Relaxed crystal structures

WB2O6 (Cm), relaxed in r2SCAN+rVV10:
{"group": "Cm", "cell": {"a": 9.288, "b": 7.432, "c": 3.894, "beta": 101.28}, "sites": [["W", "2a", 0, 0, 0.07], ["O", "2a", 0.0031, 0, 0.519], ["O", "4b", 0.1557, 0.1724, 0.0767], ["B", "4b", 0.2861, 0.1619, -0.0304], ["O", "2a", 0.3439, 0, -0.109], ["O", "4b", 0.3634, 0.3156, -0.0559]]}

WB2O6 (P-3), relaxed in r2SCAN+rVV10:
{"group": "P-3", "cell": {"a": 4.892, "c": 4.803}, "sites": [["W", "1a", 0, 0, 0], ["B", "2d", "2/3", "1/3", 0.2333], ["O", "6g", 0.3565, 0.1015, 0.2275]]}

MoB2O6 (Cm), relaxed in r2SCAN+rVV10:
{"group": "Cm", "cell": {"a": 4.322, "b": 13.387, "c": 3.836, "beta": 91.91}, "sites": [["Mo", "2a", 0, 0, 0], ["O", "2a", 0.6107, 0, 0.0194], ["O", "2a", 0.07, 0, 0.5544], ["O", "4b", 0.108, 0.1352, 0.0872], ["B", "4b", 1.014, 0.2112, 0.2973], ["O", "4b", 0.7117, 0.2146, 0.3969]]}

WB2O6 (Cm), relaxed in r2SCAN+rVV10:
{"group": "Cm", "cell": {"a": 4.262, "b": 13.78, "c": 3.758, "beta": 90.85}, "sites": [["W", "2a", 0, 0, 0], ["O", "2a", 0.5983, 0, 0.0115], ["O", "2a", 0.0781, 0, 0.533], ["O", "4b", 0.0885, 0.1342, 0.0628], ["B", "4b", 0.9858, 0.2106, 0.2607], ["O", "4b", 0.6764, 0.2145, 0.3542]]}

CaNb2O6 (C2/m), relaxed in PBE:
{"group": "C2/m", "cell": {"a": 10.089, "b": 3.837, "c": 7.316, "beta": 115.87}, "sites": [["Ca", "2a", 0, 0, 0], ["Nb", "4i", 0.18, 0, 0.6297], ["O", "4i", 0.0205, 0, 0.6901], ["O", "4i", 0.3003, 0, 0.433], ["O", "4i", 0.3379, 0, 0.877]]}

MoB2O6 (Cm), relaxed in r2SCAN+rVV10:
{"group": "Cm", "cell": {"a": 9.194, "b": 7.42, "c": 3.986, "beta": 102.38}, "sites": [["Mo", "2a", 0, 0, 0.085], ["O", "2a", 0.0039, 0, 0.5132], ["O", "4b", 0.1566, 0.172, 0.0811], ["B", "4b", 0.2862, 0.1619, -0.0295], ["O", "2a", 0.3439, 0, -0.1076], ["O", "4b", 0.3623, 0.3168, -0.0599]]}
